Relaxed structures from a DFT study of these cases:
- a 2-atom Cu cluster on Cu(111)
- a single Cu adatom on Cu(111)
- a 3-atom Cu cluster on Cu(111)
- a 4-atom Cu cluster on Cu(111)
- a 5-atom Cu cluster on Cu(111)
- a 6-atom Cu cluster on Cu(111)

They can include metastable forms and reference structures, such as a clean host or a free molecule. Learned potentials proposed many of the starting structures, and made any amorphous part.

A slab (Cu69), relaxed in r2SCAN+rVV10 with the first 32 atoms held:
69
Lattice="10.0709 0 0 5.0354 8.7217 0 0 0 24.7" pbc="T T F"
Cu 1.259 0.727 2
Cu 3.777 0.727 2
Cu 6.294 0.727 2
Cu 8.812 0.727 2
Cu 2.518 2.907 2
Cu 5.035 2.907 2
Cu 7.553 2.907 2
Cu 10.071 2.907 2
Cu 3.777 5.088 2
Cu 6.294 5.088 2
Cu 8.812 5.088 2
Cu 11.33 5.088 2
Cu 5.035 7.268 2
Cu 7.553 7.268 2
Cu 10.071 7.268 2
Cu 12.589 7.268 2
Cu 2.518 1.454 4.056
Cu 5.035 1.454 4.056
Cu 7.553 1.454 4.056
Cu 10.071 1.454 4.056
Cu 3.777 3.634 4.056
Cu 6.294 3.634 4.056
Cu 8.812 3.634 4.056
Cu 11.33 3.634 4.056
Cu 5.035 5.814 4.056
Cu 7.553 5.814 4.056
Cu 10.071 5.814 4.056
Cu 12.589 5.814 4.056
Cu 6.294 7.995 4.056
Cu 8.812 7.995 4.056
Cu 11.33 7.995 4.056
Cu 13.848 7.995 4.056
Cu 0.011 0.008 6.089
Cu 2.527 0.005 6.079
Cu 5.053 0.005 6.079
Cu 7.57 0.008 6.089
Cu 1.278 2.188 6.093
Cu 3.791 2.196 6.076
Cu 6.305 2.189 6.093
Cu 8.827 2.184 6.115
Cu 2.534 4.369 6.094
Cu 5.05 4.369 6.095
Cu 7.567 4.371 6.104
Cu 10.088 4.371 6.103
Cu 6.302 6.548 6.079
Cu 8.826 6.548 6.082
Cu 11.351 6.549 6.079
Cu 3.791 6.554 6.088
Cu 1.23 0.76 8.114
Cu 3.792 0.752 8.058
Cu 6.354 0.759 8.114
Cu 5.05 2.949 8.146
Cu 7.564 2.922 8.144
Cu 10.091 2.923 8.144
Cu 2.534 2.95 8.146
Cu 3.792 5.105 8.119
Cu 6.301 5.101 8.143
Cu 8.828 5.08 8.141
Cu 11.354 5.101 8.145
Cu 7.567 7.223 8.102
Cu 10.088 7.223 8.102
Cu 5.035 7.264 8.132
Cu 12.62 7.264 8.132
Cu 8.827 0.723 8.167
Cu 2.57 1.406 10.036
Cu 5.014 1.405 10.036
Cu 6.379 8.014 10.007
Cu 11.275 8.014 10.006
Cu 8.827 8.013 10.061

A slab (Cu69), relaxed in r2SCAN+rVV10 with the first 32 atoms held:
69
Lattice="10.0709 0 0 5.0354 8.7217 0 0 0 24.7" pbc="T T F"
Cu 1.259 0.727 2
Cu 3.777 0.727 2
Cu 6.294 0.727 2
Cu 8.812 0.727 2
Cu 2.518 2.907 2
Cu 5.035 2.907 2
Cu 7.553 2.907 2
Cu 10.071 2.907 2
Cu 3.777 5.088 2
Cu 6.294 5.088 2
Cu 8.812 5.088 2
Cu 11.33 5.088 2
Cu 5.035 7.268 2
Cu 7.553 7.268 2
Cu 10.071 7.268 2
Cu 12.589 7.268 2
Cu 2.518 1.454 4.056
Cu 5.035 1.454 4.056
Cu 7.553 1.454 4.056
Cu 10.071 1.454 4.056
Cu 3.777 3.634 4.056
Cu 6.294 3.634 4.056
Cu 8.812 3.634 4.056
Cu 11.33 3.634 4.056
Cu 5.035 5.814 4.056
Cu 7.553 5.814 4.056
Cu 10.071 5.814 4.056
Cu 12.589 5.814 4.056
Cu 6.294 7.995 4.056
Cu 8.812 7.995 4.056
Cu 11.33 7.995 4.056
Cu 13.848 7.995 4.056
Cu 0.019 0.009 6.1
Cu 2.533 0.011 6.091
Cu 5.046 0.009 6.099
Cu 7.568 0.011 6.101
Cu 1.265 2.186 6.076
Cu 3.798 2.186 6.076
Cu 6.314 2.19 6.093
Cu 8.821 2.19 6.092
Cu 2.532 4.369 6.089
Cu 5.048 4.366 6.081
Cu 7.567 4.368 6.096
Cu 10.087 4.366 6.081
Cu 6.306 6.545 6.096
Cu 8.831 6.546 6.096
Cu 3.791 6.554 6.084
Cu 11.345 6.554 6.084
Cu 6.309 0.73 8.14
Cu 8.828 0.73 8.14
Cu 2.533 2.896 8.063
Cu 5.093 2.892 8.116
Cu 10.043 2.892 8.116
Cu 3.794 5.147 8.11
Cu 6.325 5.107 8.139
Cu 8.811 5.107 8.139
Cu 11.343 5.147 8.11
Cu 5.056 7.275 8.141
Cu 7.569 7.272 8.118
Cu 10.081 7.275 8.142
Cu 12.604 7.293 8.135
Cu 1.274 0.703 8.15
Cu 3.793 0.703 8.15
Cu 7.568 2.924 8.16
Cu 1.31 2.244 10.046
Cu 3.754 2.244 10.046
Cu 4.978 4.354 10.019
Cu 10.158 4.354 10.019
Cu 2.532 4.356 10.074

A slab (Cu69), relaxed in r2SCAN+rVV10 with the first 32 atoms held:
69
Lattice="10.0709 0 0 5.0354 8.7217 0 0 0 24.7" pbc="T T F"
Cu 1.259 0.727 2
Cu 3.777 0.727 2
Cu 6.294 0.727 2
Cu 8.812 0.727 2
Cu 2.518 2.907 2
Cu 5.035 2.907 2
Cu 7.553 2.907 2
Cu 10.071 2.907 2
Cu 3.777 5.088 2
Cu 6.294 5.088 2
Cu 8.812 5.088 2
Cu 11.33 5.088 2
Cu 5.035 7.268 2
Cu 7.553 7.268 2
Cu 10.071 7.268 2
Cu 12.589 7.268 2
Cu 2.518 1.454 4.056
Cu 5.035 1.454 4.056
Cu 7.553 1.454 4.056
Cu 10.071 1.454 4.056
Cu 3.777 3.634 4.056
Cu 6.294 3.634 4.056
Cu 8.812 3.634 4.056
Cu 11.33 3.634 4.056
Cu 5.035 5.814 4.056
Cu 7.553 5.814 4.056
Cu 10.071 5.814 4.056
Cu 12.589 5.814 4.056
Cu 6.294 7.995 4.056
Cu 8.812 7.995 4.056
Cu 11.33 7.995 4.056
Cu 13.848 7.995 4.056
Cu 0.019 0.011 6.102
Cu 5.058 0.012 6.061
Cu 7.568 0.007 6.091
Cu 1.284 2.183 6.108
Cu 3.792 2.211 6.06
Cu 6.308 2.189 6.091
Cu 8.825 2.187 6.107
Cu 2.526 4.364 6.123
Cu 5.054 4.366 6.103
Cu 7.573 4.37 6.102
Cu 10.086 4.38 6.108
Cu 6.303 6.545 6.089
Cu 8.813 6.545 6.067
Cu 11.364 6.538 6.06
Cu 3.792 6.554 6.103
Cu 7.557 8.719 6.067
Cu 3.772 0.767 8.004
Cu 10.104 7.243 8.004
Cu 8.829 0.733 8.142
Cu 6.343 0.754 8.136
Cu 7.568 2.918 8.142
Cu 10.09 2.917 8.126
Cu 3.792 5.096 8.13
Cu 6.308 5.093 8.141
Cu 5.048 7.276 8.141
Cu 7.533 7.256 8.137
Cu 1.263 0.731 8.166
Cu 2.541 2.906 8.184
Cu 5.055 2.926 8.159
Cu 8.819 5.088 8.166
Cu 11.341 5.108 8.184
Cu 12.616 7.274 8.159
Cu 2.738 0.086 10.032
Cu 4.889 1.332 10.024
Cu 8.998 6.688 10.032
Cu 11.152 7.928 10.024
Cu 9.467 8.372 11.656

A slab (Cu69), relaxed in RPBE with the first 32 atoms held:
69
Lattice="10.3891 0 0 5.1946 8.9972 0 0 0 25.4805" pbc="T T F"
Cu 1.299 0.75 2.063
Cu 3.896 0.75 2.063
Cu 6.493 0.75 2.063
Cu 9.091 0.75 2.063
Cu 2.598 2.999 2.063
Cu 5.194 2.999 2.063
Cu 7.792 2.999 2.063
Cu 10.389 2.999 2.063
Cu 3.896 5.249 2.063
Cu 6.493 5.249 2.063
Cu 9.091 5.249 2.063
Cu 11.688 5.249 2.063
Cu 5.194 7.498 2.063
Cu 7.792 7.498 2.063
Cu 10.389 7.498 2.063
Cu 12.987 7.498 2.063
Cu 2.598 1.5 4.184
Cu 5.194 1.5 4.184
Cu 7.792 1.5 4.184
Cu 10.389 1.5 4.184
Cu 3.896 3.749 4.184
Cu 6.493 3.749 4.184
Cu 9.091 3.749 4.184
Cu 11.688 3.749 4.184
Cu 5.194 5.998 4.184
Cu 7.792 5.998 4.184
Cu 10.389 5.998 4.184
Cu 12.987 5.998 4.184
Cu 6.493 8.248 4.184
Cu 9.091 8.248 4.184
Cu 11.688 8.248 4.184
Cu 14.286 8.248 4.184
Cu 0.012 0.008 6.275
Cu 2.607 0.005 6.265
Cu 5.213 0.005 6.264
Cu 7.809 0.008 6.275
Cu 1.318 2.258 6.279
Cu 3.91 2.265 6.262
Cu 6.504 2.258 6.279
Cu 9.106 2.253 6.302
Cu 2.614 4.507 6.281
Cu 5.21 4.507 6.282
Cu 7.806 4.509 6.291
Cu 10.407 4.509 6.29
Cu 3.911 6.761 6.274
Cu 6.501 6.755 6.265
Cu 9.105 6.755 6.268
Cu 11.709 6.756 6.265
Cu 3.912 0.775 8.305
Cu 7.806 7.451 8.35
Cu 10.407 7.451 8.349
Cu 9.106 0.745 8.417
Cu 1.269 0.784 8.363
Cu 6.554 0.783 8.362
Cu 2.614 3.044 8.396
Cu 5.21 3.043 8.396
Cu 7.803 3.014 8.393
Cu 10.41 3.015 8.393
Cu 9.107 5.24 8.39
Cu 3.912 5.266 8.367
Cu 6.501 5.262 8.393
Cu 11.713 5.262 8.394
Cu 5.194 7.494 8.381
Cu 13.019 7.494 8.381
Cu 5.173 1.45 10.345
Cu 2.651 1.45 10.345
Cu 6.581 8.268 10.315
Cu 11.631 8.267 10.315
Cu 9.106 8.266 10.371

A slab (Cu69), relaxed in PBEsol with the first 32 atoms held:
69
Lattice="10.08 0 0 5.04 8.7295 0 0 0 24.7222" pbc="T T F"
Cu 1.26 0.728 2.002
Cu 3.78 0.728 2.002
Cu 6.3 0.728 2.002
Cu 8.82 0.728 2.002
Cu 2.52 2.91 2.002
Cu 5.04 2.91 2.002
Cu 7.56 2.91 2.002
Cu 10.08 2.91 2.002
Cu 3.78 5.093 2.002
Cu 6.3 5.093 2.002
Cu 8.82 5.093 2.002
Cu 11.34 5.093 2.002
Cu 5.04 7.275 2.002
Cu 7.56 7.275 2.002
Cu 10.08 7.275 2.002
Cu 12.6 7.275 2.002
Cu 2.52 1.455 4.06
Cu 5.04 1.455 4.06
Cu 7.56 1.455 4.06
Cu 10.08 1.455 4.06
Cu 3.78 3.637 4.06
Cu 6.3 3.637 4.06
Cu 8.82 3.637 4.06
Cu 11.34 3.637 4.06
Cu 5.04 5.819 4.06
Cu 7.56 5.819 4.06
Cu 10.08 5.819 4.06
Cu 12.6 5.819 4.06
Cu 6.3 8.002 4.06
Cu 8.82 8.002 4.06
Cu 11.34 8.002 4.06
Cu 13.861 8.002 4.06
Cu 0.011 0.008 6.094
Cu 2.53 0.005 6.084
Cu 5.058 0.005 6.084
Cu 7.577 0.008 6.094
Cu 1.279 2.191 6.098
Cu 3.794 2.198 6.081
Cu 6.31 2.191 6.098
Cu 8.835 2.186 6.12
Cu 2.536 4.373 6.099
Cu 5.054 4.373 6.1
Cu 7.574 4.375 6.109
Cu 10.097 4.375 6.108
Cu 3.794 6.56 6.093
Cu 6.308 6.554 6.084
Cu 8.835 6.554 6.087
Cu 11.361 6.555 6.084
Cu 1.231 0.76 8.12
Cu 3.795 0.752 8.064
Cu 6.359 0.76 8.12
Cu 7.571 2.925 8.15
Cu 3.795 5.109 8.125
Cu 6.307 5.105 8.15
Cu 8.836 5.085 8.148
Cu 7.573 7.229 8.108
Cu 10.097 7.229 8.108
Cu 5.04 7.271 8.138
Cu 12.632 7.271 8.138
Cu 8.835 0.723 8.173
Cu 10.1 2.925 8.15
Cu 2.536 2.953 8.153
Cu 5.054 2.952 8.152
Cu 11.364 5.106 8.151
Cu 2.572 1.407 10.044
Cu 5.019 1.407 10.044
Cu 6.385 8.022 10.015
Cu 11.285 8.021 10.014
Cu 8.835 8.02 10.069

A slab (Cu69), relaxed in RPBE with the first 32 atoms held:
69
Lattice="10.3891 0 0 5.1946 8.9972 0 0 0 25.4805" pbc="T T F"
Cu 1.299 0.75 2.063
Cu 3.896 0.75 2.063
Cu 6.493 0.75 2.063
Cu 9.091 0.75 2.063
Cu 2.598 2.999 2.063
Cu 5.194 2.999 2.063
Cu 7.792 2.999 2.063
Cu 10.389 2.999 2.063
Cu 3.896 5.249 2.063
Cu 6.493 5.249 2.063
Cu 9.091 5.249 2.063
Cu 11.688 5.249 2.063
Cu 5.194 7.498 2.063
Cu 7.792 7.498 2.063
Cu 10.389 7.498 2.063
Cu 12.987 7.498 2.063
Cu 2.598 1.5 4.184
Cu 5.194 1.5 4.184
Cu 7.792 1.5 4.184
Cu 10.389 1.5 4.184
Cu 3.896 3.749 4.184
Cu 6.493 3.749 4.184
Cu 9.091 3.749 4.184
Cu 11.688 3.749 4.184
Cu 5.194 5.998 4.184
Cu 7.792 5.998 4.184
Cu 10.389 5.998 4.184
Cu 12.987 5.998 4.184
Cu 6.493 8.248 4.184
Cu 9.091 8.248 4.184
Cu 11.688 8.248 4.184
Cu 14.286 8.248 4.184
Cu 5.218 0.013 6.247
Cu 3.912 2.28 6.245
Cu 11.723 6.745 6.245
Cu 0.019 0.011 6.289
Cu 7.807 0.007 6.277
Cu 1.324 2.252 6.295
Cu 6.508 2.258 6.278
Cu 9.104 2.256 6.294
Cu 2.605 4.502 6.31
Cu 5.214 4.504 6.29
Cu 7.812 4.508 6.289
Cu 10.405 4.518 6.295
Cu 3.911 6.761 6.29
Cu 6.502 6.752 6.275
Cu 9.091 6.752 6.253
Cu 7.796 8.995 6.253
Cu 3.891 0.791 8.248
Cu 10.423 7.472 8.248
Cu 1.303 0.754 8.416
Cu 6.543 0.778 8.385
Cu 9.108 0.756 8.391
Cu 2.622 2.998 8.434
Cu 5.215 3.019 8.409
Cu 7.807 3.01 8.391
Cu 10.409 3.01 8.375
Cu 9.097 5.249 8.416
Cu 3.912 5.257 8.378
Cu 6.507 5.254 8.39
Cu 11.7 5.269 8.434
Cu 5.207 7.506 8.39
Cu 7.771 7.485 8.386
Cu 13.015 7.504 8.409
Cu 2.825 0.089 10.341
Cu 5.043 1.374 10.333
Cu 9.282 6.899 10.341
Cu 11.504 8.178 10.333
Cu 9.767 8.637 12.016

A slab (Cu69), relaxed in PBEsol with the first 32 atoms held:
69
Lattice="10.08 0 0 5.04 8.7295 0 0 0 24.7222" pbc="T T F"
Cu 1.26 0.728 2.002
Cu 3.78 0.728 2.002
Cu 6.3 0.728 2.002
Cu 8.82 0.728 2.002
Cu 2.52 2.91 2.002
Cu 5.04 2.91 2.002
Cu 7.56 2.91 2.002
Cu 10.08 2.91 2.002
Cu 3.78 5.093 2.002
Cu 6.3 5.093 2.002
Cu 8.82 5.093 2.002
Cu 11.34 5.093 2.002
Cu 5.04 7.275 2.002
Cu 7.56 7.275 2.002
Cu 10.08 7.275 2.002
Cu 12.6 7.275 2.002
Cu 2.52 1.455 4.06
Cu 5.04 1.455 4.06
Cu 7.56 1.455 4.06
Cu 10.08 1.455 4.06
Cu 3.78 3.637 4.06
Cu 6.3 3.637 4.06
Cu 8.82 3.637 4.06
Cu 11.34 3.637 4.06
Cu 5.04 5.819 4.06
Cu 7.56 5.819 4.06
Cu 10.08 5.819 4.06
Cu 12.6 5.819 4.06
Cu 6.3 8.002 4.06
Cu 8.82 8.002 4.06
Cu 11.34 8.002 4.06
Cu 13.861 8.002 4.06
Cu 0.019 0.011 6.107
Cu 5.063 0.012 6.066
Cu 7.575 0.007 6.096
Cu 1.285 2.185 6.113
Cu 3.796 2.212 6.065
Cu 6.314 2.191 6.096
Cu 8.833 2.189 6.112
Cu 2.528 4.368 6.128
Cu 5.059 4.37 6.108
Cu 7.58 4.374 6.107
Cu 10.096 4.383 6.113
Cu 11.375 6.544 6.065
Cu 3.795 6.559 6.108
Cu 6.309 6.551 6.094
Cu 8.821 6.551 6.072
Cu 7.564 8.727 6.073
Cu 3.776 0.767 8.01
Cu 10.113 7.249 8.01
Cu 8.837 0.733 8.148
Cu 6.349 0.755 8.142
Cu 7.574 2.92 8.148
Cu 10.099 2.92 8.132
Cu 3.796 5.101 8.136
Cu 6.314 5.097 8.147
Cu 5.052 7.283 8.147
Cu 7.54 7.262 8.143
Cu 1.264 0.732 8.172
Cu 2.544 2.908 8.19
Cu 5.06 2.929 8.165
Cu 8.827 5.092 8.172
Cu 11.351 5.112 8.19
Cu 12.627 7.281 8.165
Cu 2.741 0.086 10.04
Cu 4.893 1.333 10.032
Cu 9.006 6.694 10.04
Cu 11.162 7.935 10.032
Cu 9.476 8.38 11.665

A slab (Cu70), relaxed in r2SCAN+rVV10 with the first 32 atoms held:
70
Lattice="10.0709 0 0 5.0354 8.7217 0 0 0 24.7" pbc="T T F"
Cu 1.259 0.727 2
Cu 3.777 0.727 2
Cu 6.294 0.727 2
Cu 8.812 0.727 2
Cu 2.518 2.907 2
Cu 5.035 2.907 2
Cu 7.553 2.907 2
Cu 10.071 2.907 2
Cu 3.777 5.088 2
Cu 6.294 5.088 2
Cu 8.812 5.088 2
Cu 11.33 5.088 2
Cu 5.035 7.268 2
Cu 7.553 7.268 2
Cu 10.071 7.268 2
Cu 12.589 7.268 2
Cu 2.518 1.454 4.056
Cu 5.035 1.454 4.056
Cu 7.553 1.454 4.056
Cu 10.071 1.454 4.056
Cu 3.777 3.634 4.056
Cu 6.294 3.634 4.056
Cu 8.812 3.634 4.056
Cu 11.33 3.634 4.056
Cu 5.035 5.814 4.056
Cu 7.553 5.814 4.056
Cu 10.071 5.814 4.056
Cu 12.589 5.814 4.056
Cu 6.294 7.995 4.056
Cu 8.812 7.995 4.056
Cu 11.33 7.995 4.056
Cu 13.848 7.995 4.056
Cu 0.009 0.003 6.088
Cu 2.525 0.004 6.076
Cu 5.056 0.004 6.075
Cu 7.573 0.003 6.089
Cu 1.274 2.188 6.087
Cu 3.791 2.195 6.076
Cu 6.308 2.188 6.086
Cu 8.827 2.183 6.107
Cu 2.535 4.376 6.088
Cu 5.048 4.375 6.089
Cu 7.564 4.372 6.107
Cu 10.091 4.372 6.107
Cu 3.792 6.549 6.095
Cu 6.302 6.547 6.088
Cu 8.827 6.55 6.086
Cu 11.352 6.547 6.088
Cu 3.792 0.735 8.051
Cu 1.232 0.757 8.112
Cu 6.353 0.757 8.111
Cu 2.494 2.942 8.111
Cu 5.091 2.942 8.111
Cu 7.579 2.921 8.14
Cu 10.078 2.922 8.14
Cu 3.793 5.114 8.141
Cu 8.828 5.085 8.14
Cu 7.566 7.229 8.111
Cu 10.09 7.229 8.111
Cu 5.037 7.268 8.141
Cu 12.62 7.268 8.141
Cu 8.828 0.722 8.168
Cu 6.299 5.103 8.168
Cu 11.358 5.103 8.17
Cu 3.792 3.56 10.013
Cu 6.382 8.045 10.014
Cu 11.274 8.044 10.013
Cu 2.568 1.442 10.065
Cu 5.017 1.442 10.065
Cu 8.828 8.042 10.065

A slab (Cu70), relaxed in r2SCAN+rVV10 with the first 32 atoms held:
70
Lattice="10.0709 0 0 5.0354 8.7217 0 0 0 24.7" pbc="T T F"
Cu 1.259 0.727 2
Cu 3.777 0.727 2
Cu 6.294 0.727 2
Cu 8.812 0.727 2
Cu 2.518 2.907 2
Cu 5.035 2.907 2
Cu 7.553 2.907 2
Cu 10.071 2.907 2
Cu 3.777 5.088 2
Cu 6.294 5.088 2
Cu 8.812 5.088 2
Cu 11.33 5.088 2
Cu 5.035 7.268 2
Cu 7.553 7.268 2
Cu 10.071 7.268 2
Cu 12.589 7.268 2
Cu 2.518 1.454 4.056
Cu 5.035 1.454 4.056
Cu 7.553 1.454 4.056
Cu 10.071 1.454 4.056
Cu 3.777 3.634 4.056
Cu 6.294 3.634 4.056
Cu 8.812 3.634 4.056
Cu 11.33 3.634 4.056
Cu 5.035 5.814 4.056
Cu 7.553 5.814 4.056
Cu 10.071 5.814 4.056
Cu 12.589 5.814 4.056
Cu 6.294 7.995 4.056
Cu 8.812 7.995 4.056
Cu 11.33 7.995 4.056
Cu 13.848 7.995 4.056
Cu 0.014 0.007 6.093
Cu 2.53 0.007 6.099
Cu 5.054 0.007 6.095
Cu 7.567 0.011 6.095
Cu 1.268 2.187 6.084
Cu 3.788 2.185 6.076
Cu 6.318 2.184 6.075
Cu 8.826 2.191 6.091
Cu 2.528 4.365 6.082
Cu 5.054 4.368 6.079
Cu 7.572 4.368 6.094
Cu 10.082 4.369 6.092
Cu 8.831 6.547 6.123
Cu 3.789 6.559 6.073
Cu 6.306 6.551 6.087
Cu 11.347 6.551 6.102
Cu 1.264 0.737 8.139
Cu 3.776 0.695 8.127
Cu 6.329 0.723 8.149
Cu 8.832 0.741 8.118
Cu 2.533 2.863 8.115
Cu 5.055 2.899 8.067
Cu 7.593 2.904 8.143
Cu 10.074 2.903 8.137
Cu 3.794 5.116 8.062
Cu 6.359 5.127 8.116
Cu 11.302 5.117 8.118
Cu 5.054 7.307 8.143
Cu 7.561 7.277 8.149
Cu 12.611 7.307 8.148
Cu 8.829 5.083 8.176
Cu 10.094 7.29 8.176
Cu 5.005 1.534 10.017
Cu 6.233 3.652 10.033
Cu 11.415 3.654 10.018
Cu 5.022 5.777 10.037
Cu 12.642 5.758 10.037
Cu 3.794 3.649 10.117

A slab (Cu70), relaxed in r2SCAN+rVV10 with the first 32 atoms held:
70
Lattice="10.0709 0 0 5.0354 8.7217 0 0 0 24.7" pbc="T T F"
Cu 1.259 0.727 2
Cu 3.777 0.727 2
Cu 6.294 0.727 2
Cu 8.812 0.727 2
Cu 2.518 2.907 2
Cu 5.035 2.907 2
Cu 7.553 2.907 2
Cu 10.071 2.907 2
Cu 3.777 5.088 2
Cu 6.294 5.088 2
Cu 8.812 5.088 2
Cu 11.33 5.088 2
Cu 5.035 7.268 2
Cu 7.553 7.268 2
Cu 10.071 7.268 2
Cu 12.589 7.268 2
Cu 2.518 1.454 4.056
Cu 5.035 1.454 4.056
Cu 7.553 1.454 4.056
Cu 10.071 1.454 4.056
Cu 3.777 3.634 4.056
Cu 6.294 3.634 4.056
Cu 8.812 3.634 4.056
Cu 11.33 3.634 4.056
Cu 5.035 5.814 4.056
Cu 7.553 5.814 4.056
Cu 10.071 5.814 4.056
Cu 12.589 5.814 4.056
Cu 6.294 7.995 4.056
Cu 8.812 7.995 4.056
Cu 11.33 7.995 4.056
Cu 13.848 7.995 4.056
Cu 7.542 0.014 6.036
Cu 2.52 0.002 6.092
Cu 1.266 2.179 6.106
Cu 3.785 2.184 6.118
Cu 6.304 2.196 6.098
Cu 8.828 2.207 6.068
Cu 2.529 4.367 6.105
Cu 5.043 4.37 6.092
Cu 7.569 4.364 6.098
Cu 10.098 4.353 6.124
Cu 3.791 6.546 6.087
Cu 6.303 6.544 6.078
Cu 8.824 6.537 6.097
Cu 11.321 6.526 6.068
Cu 5.045 8.719 6.088
Cu 10.069 8.718 6.098
Cu 8.762 0.762 8.011
Cu 12.543 7.309 8.01
Cu 1.294 0.744 8.15
Cu 3.77 0.726 8.15
Cu 6.248 0.767 8.117
Cu 3.791 5.068 8.147
Cu 6.356 5.073 8.117
Cu 8.855 5.076 8.131
Cu 7.607 7.243 8.117
Cu 5.047 7.274 8.132
Cu 2.524 2.918 8.154
Cu 5.047 2.935 8.152
Cu 7.575 2.905 8.165
Cu 10.088 2.893 8.2
Cu 11.361 5.099 8.199
Cu 10.095 7.271 8.163
Cu 9.859 1.081 10.046
Cu 12.814 6.198 10.046
Cu 12.622 8.711 9.975
Cu 5.152 5.769 10.052
Cu 6.398 7.93 10.053
Cu 14.379 7.696 11.151

A slab (Cu70), relaxed in r2SCAN+rVV10 with the first 32 atoms held:
70
Lattice="10.0709 0 0 5.0354 8.7217 0 0 0 24.7" pbc="T T F"
Cu 1.259 0.727 2
Cu 3.777 0.727 2
Cu 6.294 0.727 2
Cu 8.812 0.727 2
Cu 2.518 2.907 2
Cu 5.035 2.907 2
Cu 7.553 2.907 2
Cu 10.071 2.907 2
Cu 3.777 5.088 2
Cu 6.294 5.088 2
Cu 8.812 5.088 2
Cu 11.33 5.088 2
Cu 5.035 7.268 2
Cu 7.553 7.268 2
Cu 10.071 7.268 2
Cu 12.589 7.268 2
Cu 2.518 1.454 4.056
Cu 5.035 1.454 4.056
Cu 7.553 1.454 4.056
Cu 10.071 1.454 4.056
Cu 3.777 3.634 4.056
Cu 6.294 3.634 4.056
Cu 8.812 3.634 4.056
Cu 11.33 3.634 4.056
Cu 5.035 5.814 4.056
Cu 7.553 5.814 4.056
Cu 10.071 5.814 4.056
Cu 12.589 5.814 4.056
Cu 6.294 7.995 4.056
Cu 8.812 7.995 4.056
Cu 11.33 7.995 4.056
Cu 13.848 7.995 4.056
Cu 0.014 0.022 6.074
Cu 2.519 0.006 6.117
Cu 5.041 0.015 6.077
Cu 7.567 0.011 6.088
Cu 1.282 2.186 6.122
Cu 3.79 2.204 6.118
Cu 6.309 2.192 6.1
Cu 8.832 2.187 6.098
Cu 2.522 4.364 6.074
Cu 5.071 4.363 6.055
Cu 7.589 4.36 6.098
Cu 10.091 4.367 6.097
Cu 6.326 6.537 6.055
Cu 8.825 6.551 6.101
Cu 11.343 6.551 6.088
Cu 13.849 6.557 6.071
Cu 3.839 5.063 8.011
Cu 5.104 7.254 8.011
Cu 3.763 0.754 8.126
Cu 6.26 0.759 8.113
Cu 8.828 0.762 8.146
Cu 6.364 5.068 8.108
Cu 11.324 5.083 8.144
Cu 10.044 7.311 8.114
Cu 12.605 7.277 8.132
Cu 1.253 0.734 8.202
Cu 2.525 2.936 8.202
Cu 5.05 2.933 8.173
Cu 7.573 2.901 8.15
Cu 10.087 2.917 8.15
Cu 8.845 5.104 8.15
Cu 7.555 7.273 8.171
Cu 5.026 5.837 9.964
Cu 7.454 0.058 10.053
Cu 2.751 4.748 10.052
Cu 11.241 6.616 10.053
Cu 4.827 8.349 10.053
Cu 13.336 6.85 11.14

A slab (Cu70), relaxed in RPBE with the first 32 atoms held:
70
Lattice="10.3891 0 0 5.1946 8.9972 0 0 0 25.4805" pbc="T T F"
Cu 1.299 0.75 2.063
Cu 3.896 0.75 2.063
Cu 6.493 0.75 2.063
Cu 9.091 0.75 2.063
Cu 2.598 2.999 2.063
Cu 5.194 2.999 2.063
Cu 7.792 2.999 2.063
Cu 10.389 2.999 2.063
Cu 3.896 5.249 2.063
Cu 6.493 5.249 2.063
Cu 9.091 5.249 2.063
Cu 11.688 5.249 2.063
Cu 5.194 7.498 2.063
Cu 7.792 7.498 2.063
Cu 10.389 7.498 2.063
Cu 12.987 7.498 2.063
Cu 2.598 1.5 4.184
Cu 5.194 1.5 4.184
Cu 7.792 1.5 4.184
Cu 10.389 1.5 4.184
Cu 3.896 3.749 4.184
Cu 6.493 3.749 4.184
Cu 9.091 3.749 4.184
Cu 11.688 3.749 4.184
Cu 5.194 5.998 4.184
Cu 7.792 5.998 4.184
Cu 10.389 5.998 4.184
Cu 12.987 5.998 4.184
Cu 6.493 8.248 4.184
Cu 9.091 8.248 4.184
Cu 11.688 8.248 4.184
Cu 14.286 8.248 4.184
Cu 0.01 0.003 6.275
Cu 2.605 0.004 6.261
Cu 5.216 0.004 6.261
Cu 7.812 0.003 6.275
Cu 1.315 2.257 6.273
Cu 3.91 2.265 6.261
Cu 6.507 2.257 6.272
Cu 9.106 2.252 6.294
Cu 2.615 4.514 6.274
Cu 5.208 4.514 6.275
Cu 7.802 4.51 6.294
Cu 10.41 4.51 6.294
Cu 3.911 6.756 6.282
Cu 6.501 6.754 6.274
Cu 9.106 6.757 6.272
Cu 11.71 6.754 6.274
Cu 3.912 0.758 8.298
Cu 9.107 0.745 8.418
Cu 1.271 0.781 8.36
Cu 6.554 0.781 8.359
Cu 2.573 3.035 8.36
Cu 5.252 3.035 8.36
Cu 7.818 3.013 8.389
Cu 10.396 3.014 8.389
Cu 9.107 5.246 8.389
Cu 3.913 5.275 8.39
Cu 6.498 5.264 8.418
Cu 11.717 5.265 8.42
Cu 5.196 7.498 8.39
Cu 7.805 7.457 8.36
Cu 10.409 7.457 8.359
Cu 13.019 7.498 8.39
Cu 3.912 3.672 10.321
Cu 6.584 8.299 10.322
Cu 11.63 8.298 10.321
Cu 2.649 1.488 10.375
Cu 5.176 1.488 10.375
Cu 9.107 8.297 10.375
